Relaxed structures from a DFT study of CH3C(CH)CH3 adsorbed on Mo(110)

They can include metastable forms and reference structures, such as a clean host or a free molecule. Learned potentials proposed many of the starting structures, and made any amorphous part.

A slab (C4H7Mo64), relaxed in rev-vdW-DF2 with the first 32 atoms held:
75
Lattice="10.9074 0 0 -3.6358 10.2836 0 0 0 25" pbc="T T F"
Mo 0 0 6
Mo 2.727 0 6
Mo 5.454 0 6
Mo 8.181 0 6
Mo -0.909 2.571 6
Mo 1.818 2.571 6
Mo 4.545 2.571 6
Mo 7.272 2.571 6
Mo -1.818 5.142 6
Mo 0.909 5.142 6
Mo 3.636 5.142 6
Mo 6.363 5.142 6
Mo -2.727 7.713 6
Mo 0 7.713 6
Mo 2.727 7.713 6
Mo 5.454 7.713 6
Mo 0.909 1.285 8.226
Mo 3.636 1.285 8.226
Mo 6.363 1.285 8.226
Mo 9.089 1.285 8.226
Mo 0 3.856 8.226
Mo 2.727 3.856 8.226
Mo 5.454 3.856 8.226
Mo 8.181 3.856 8.226
Mo -0.909 6.427 8.226
Mo 1.818 6.427 8.226
Mo 4.545 6.427 8.226
Mo 7.272 6.427 8.226
Mo -1.818 8.998 8.226
Mo 0.909 8.998 8.226
Mo 3.636 8.998 8.226
Mo 6.363 8.998 8.226
Mo 2.747 0.021 10.427
Mo 6.353 5.108 10.428
Mo 8.179 -0.001 10.457
Mo 1.816 2.568 10.464
Mo 4.543 2.566 10.467
Mo 7.274 2.572 10.463
Mo 9.998 2.57 10.458
Mo 0.901 5.146 10.46
Mo 3.636 5.142 10.465
Mo 9.078 5.15 10.481
Mo -0.012 7.725 10.476
Mo 2.726 7.713 10.455
Mo 5.46 7.695 10.475
Mo 8.176 7.706 10.466
Mo -3.622 10.269 10.476
Mo 1.821 10.28 10.463
Mo 0.912 1.281 12.589
Mo 3.631 1.272 12.591
Mo 6.365 1.292 12.598
Mo 9.089 1.281 12.61
Mo -0.002 3.849 12.601
Mo 2.732 3.849 12.596
Mo 5.471 3.867 12.595
Mo 8.174 3.865 12.607
Mo 1.826 6.428 12.599
Mo 4.537 6.427 12.598
Mo 0.927 9.002 12.604
Mo 3.617 8.995 12.61
Mo 6.289 9.049 12.644
Mo -0.836 6.375 12.655
Mo 7.264 6.44 12.654
Mo -1.813 8.964 12.668
C 7.627 8 14.11
H 6.763 8.652 14.538
H -1.309 6.165 14.703
C -2.074 8.257 14.868
C -1.253 7.086 15.354
H -0.202 7.347 15.544
H -2.664 10.258 15.516
C -2.059 9.407 15.863
H -1.035 9.767 16.042
H -1.682 6.684 16.296
H -2.468 9.068 16.835

A slab (C4H7Mo64), relaxed in rev-vdW-DF2 with the first 32 atoms held:
75
Lattice="10.9074 0 0 -3.6358 10.2836 0 0 0 25" pbc="T T F"
Mo 0 0 6
Mo 2.727 0 6
Mo 5.454 0 6
Mo 8.181 0 6
Mo -0.909 2.571 6
Mo 1.818 2.571 6
Mo 4.545 2.571 6
Mo 7.272 2.571 6
Mo -1.818 5.142 6
Mo 0.909 5.142 6
Mo 3.636 5.142 6
Mo 6.363 5.142 6
Mo -2.727 7.713 6
Mo 0 7.713 6
Mo 2.727 7.713 6
Mo 5.454 7.713 6
Mo 0.909 1.285 8.226
Mo 3.636 1.285 8.226
Mo 6.363 1.285 8.226
Mo 9.089 1.285 8.226
Mo 0 3.856 8.226
Mo 2.727 3.856 8.226
Mo 5.454 3.856 8.226
Mo 8.181 3.856 8.226
Mo -0.909 6.427 8.226
Mo 1.818 6.427 8.226
Mo 4.545 6.427 8.226
Mo 7.272 6.427 8.226
Mo -1.818 8.998 8.226
Mo 0.909 8.998 8.226
Mo 3.636 8.998 8.226
Mo 6.363 8.998 8.226
Mo -1.804 5.168 10.427
Mo 1.789 10.263 10.428
Mo 2.727 0.003 10.463
Mo 8.162 0 10.475
Mo 1.818 2.57 10.458
Mo 4.556 2.562 10.481
Mo 7.267 2.564 10.466
Mo 9.981 2.58 10.475
Mo 0.907 5.139 10.464
Mo 3.642 5.136 10.46
Mo 6.378 5.135 10.476
Mo -0.004 7.709 10.467
Mo 2.727 7.713 10.465
Mo 5.454 7.712 10.454
Mo 8.176 7.714 10.463
Mo -3.636 10.282 10.457
Mo 9.163 1.233 12.645
Mo 0.905 1.284 12.61
Mo 3.646 1.282 12.607
Mo -0.005 3.858 12.589
Mo 2.721 3.852 12.601
Mo -0.92 6.418 12.59
Mo 1.809 6.43 12.596
Mo 4.543 6.435 12.599
Mo 7.269 6.446 12.604
Mo -1.812 9.003 12.598
Mo 0.913 9.018 12.595
Mo 3.638 8.991 12.598
Mo 6.366 8.979 12.611
Mo 6.378 1.284 12.655
Mo 5.38 3.908 12.655
Mo 8.147 3.85 12.668
C 7.729 2.145 14.11
H 8.63 1.546 14.54
H 5.343 3.392 14.705
C 7.571 3.37 14.866
C 6.194 3.755 15.353
H 9.656 3.486 15.51
H 6.09 4.832 15.54
C 8.651 3.768 15.859
H 8.646 4.853 16.041
H 5.959 3.218 16.296
H 8.472 3.265 16.83

A slab (C4H7Mo64), relaxed in rev-vdW-DF2 with the first 32 atoms held:
75
Lattice="10.9074 0 0 -3.6358 10.2836 0 0 0 25" pbc="T T F"
Mo 0 0 6
Mo 2.727 0 6
Mo 5.454 0 6
Mo 8.181 0 6
Mo -0.909 2.571 6
Mo 1.818 2.571 6
Mo 4.545 2.571 6
Mo 7.272 2.571 6
Mo -1.818 5.142 6
Mo 0.909 5.142 6
Mo 3.636 5.142 6
Mo 6.363 5.142 6
Mo -2.727 7.713 6
Mo 0 7.713 6
Mo 2.727 7.713 6
Mo 5.454 7.713 6
Mo 0.909 1.285 8.226
Mo 3.636 1.285 8.226
Mo 6.363 1.285 8.226
Mo 9.089 1.285 8.226
Mo 0 3.856 8.226
Mo 2.727 3.856 8.226
Mo 5.454 3.856 8.226
Mo 8.181 3.856 8.226
Mo -0.909 6.427 8.226
Mo 1.818 6.427 8.226
Mo 4.545 6.427 8.226
Mo 7.272 6.427 8.226
Mo -1.818 8.998 8.226
Mo 0.909 8.998 8.226
Mo 3.636 8.998 8.226
Mo 6.363 8.998 8.226
Mo 7.3 2.592 10.428
Mo -0.014 7.686 10.427
Mo 0 0.001 10.458
Mo 5.458 0.007 10.466
Mo 8.169 0.009 10.481
Mo 1.818 2.573 10.457
Mo 4.563 2.571 10.474
Mo 9.998 2.569 10.463
Mo -1.814 5.145 10.467
Mo 0.914 5.141 10.463
Mo 3.635 5.143 10.454
Mo 6.363 5.142 10.465
Mo -2.725 7.715 10.464
Mo 2.711 7.72 10.476
Mo 5.447 7.719 10.46
Mo -0.891 10.275 10.476
Mo 0.913 1.287 12.61
Mo 3.563 1.338 12.645
Mo 9.079 1.29 12.607
Mo 8.176 3.837 12.595
Mo -0.005 3.852 12.598
Mo 2.724 3.876 12.61
Mo 5.451 3.864 12.598
Mo -0.898 6.437 12.59
Mo 1.821 6.409 12.604
Mo 4.547 6.42 12.599
Mo 7.281 6.425 12.596
Mo -1.812 8.997 12.589
Mo 6.369 9.003 12.601
Mo 6.348 1.289 12.654
Mo 3.71 8.948 12.656
Mo 0.943 9.005 12.668
C 4.997 0.427 14.109
H 4.096 1.025 14.541
H 3.754 9.473 14.7
C 1.526 9.486 14.864
C 2.906 9.11 15.351
H 3.015 8.034 15.543
H -0.557 9.362 15.513
C 0.449 9.082 15.859
H 0.459 7.997 16.038
H 3.139 9.653 16.29
H 0.629 9.582 16.831

A slab (C4H7Mo64), relaxed in rev-vdW-DF2 with the first 32 atoms held:
75
Lattice="10.9074 0 0 -3.6358 10.2836 0 0 0 25" pbc="T T F"
Mo 0 0 6
Mo 2.727 0 6
Mo 5.454 0 6
Mo 8.181 0 6
Mo -0.909 2.571 6
Mo 1.818 2.571 6
Mo 4.545 2.571 6
Mo 7.272 2.571 6
Mo -1.818 5.142 6
Mo 0.909 5.142 6
Mo 3.636 5.142 6
Mo 6.363 5.142 6
Mo -2.727 7.713 6
Mo 0 7.713 6
Mo 2.727 7.713 6
Mo 5.454 7.713 6
Mo 0.909 1.285 8.226
Mo 3.636 1.285 8.226
Mo 6.363 1.285 8.226
Mo 9.089 1.285 8.226
Mo 0 3.856 8.226
Mo 2.727 3.856 8.226
Mo 5.454 3.856 8.226
Mo 8.181 3.856 8.226
Mo -0.909 6.427 8.226
Mo 1.818 6.427 8.226
Mo 4.545 6.427 8.226
Mo 7.272 6.427 8.226
Mo -1.818 8.998 8.226
Mo 0.909 8.998 8.226
Mo 3.636 8.998 8.226
Mo 6.363 8.998 8.226
Mo 3.639 5.159 10.444
Mo 7.254 10.271 10.44
Mo 2.708 0.01 10.482
Mo -0.905 2.562 10.465
Mo 1.829 2.574 10.466
Mo 4.543 2.578 10.471
Mo 7.272 2.571 10.456
Mo -1.816 5.143 10.455
Mo 0.918 5.141 10.47
Mo 6.366 5.144 10.47
Mo -2.725 7.716 10.471
Mo -0.003 7.717 10.462
Mo 2.726 7.71 10.46
Mo 5.452 7.71 10.47
Mo 1.82 10.282 10.451
Mo 4.544 10.283 10.457
Mo 3.717 1.255 12.647
Mo 6.381 1.287 12.601
Mo 9.099 1.282 12.603
Mo -0.087 3.909 12.595
Mo 5.469 3.871 12.584
Mo 8.184 3.854 12.612
Mo -0.906 6.436 12.608
Mo 1.82 6.394 12.601
Mo 4.532 6.419 12.604
Mo 7.269 6.431 12.595
Mo -1.809 9.012 12.612
Mo 0.926 9 12.597
Mo 3.625 8.996 12.598
Mo 6.345 9 12.589
Mo 0.877 1.333 12.681
Mo 2.683 3.804 12.661
C 2.415 2.111 14.144
H 2.497 3.209 14.538
H -1.212 9.709 14.841
C 1.453 1.396 14.939
H 0.268 3.174 15.405
C 1.762 0.026 15.507
H -2.794 9.743 15.716
C 0.514 2.187 15.832
H -0.43 1.647 16.002
H 2.327 0.114 16.457
H 0.983 2.356 16.821

A slab (C4H7Mo64), relaxed in rev-vdW-DF2 with the first 32 atoms held:
75
Lattice="10.9074 0 0 -3.6358 10.2836 0 0 0 25" pbc="T T F"
Mo 0 0 6
Mo 2.727 0 6
Mo 5.454 0 6
Mo 8.181 0 6
Mo -0.909 2.571 6
Mo 1.818 2.571 6
Mo 4.545 2.571 6
Mo 7.272 2.571 6
Mo -1.818 5.142 6
Mo 0.909 5.142 6
Mo 3.636 5.142 6
Mo 6.363 5.142 6
Mo -2.727 7.713 6
Mo 0 7.713 6
Mo 2.727 7.713 6
Mo 5.454 7.713 6
Mo 0.909 1.285 8.226
Mo 3.636 1.285 8.226
Mo 6.363 1.285 8.226
Mo 9.089 1.285 8.226
Mo 0 3.856 8.226
Mo 2.727 3.856 8.226
Mo 5.454 3.856 8.226
Mo 8.181 3.856 8.226
Mo -0.909 6.427 8.226
Mo 1.818 6.427 8.226
Mo 4.545 6.427 8.226
Mo 7.272 6.427 8.226
Mo -1.818 8.998 8.226
Mo 0.909 8.998 8.226
Mo 3.636 8.998 8.226
Mo 6.363 8.998 8.226
Mo 2.747 0.021 10.427
Mo 6.353 5.108 10.428
Mo 1.816 2.568 10.464
Mo 4.543 2.566 10.467
Mo 7.274 2.572 10.463
Mo 9.998 2.57 10.458
Mo 0.901 5.146 10.46
Mo 3.636 5.142 10.465
Mo 9.077 5.15 10.481
Mo -0.012 7.725 10.476
Mo 2.726 7.713 10.454
Mo 5.46 7.695 10.474
Mo 8.176 7.706 10.467
Mo -3.622 10.269 10.476
Mo 1.821 10.28 10.463
Mo 4.543 10.283 10.457
Mo 0.912 1.279 12.589
Mo 3.63 1.271 12.59
Mo 6.365 1.292 12.598
Mo 9.089 1.281 12.61
Mo -0.002 3.848 12.601
Mo 2.731 3.849 12.596
Mo 5.471 3.867 12.595
Mo 8.173 3.865 12.606
Mo 1.825 6.428 12.599
Mo 4.537 6.427 12.598
Mo 0.927 9.001 12.604
Mo 3.616 8.995 12.611
Mo 6.289 9.05 12.645
Mo -0.837 6.374 12.656
Mo 7.263 6.442 12.655
Mo -1.812 8.963 12.668
C 7.627 8.004 14.11
H 6.764 8.658 14.542
H -1.321 6.16 14.695
C -2.071 8.256 14.866
C -1.255 7.079 15.348
H -0.202 7.333 15.531
H -2.641 10.263 15.514
C -2.049 9.403 15.863
H -1.022 9.748 16.05
H -1.681 6.678 16.291
H -2.472 9.067 16.831
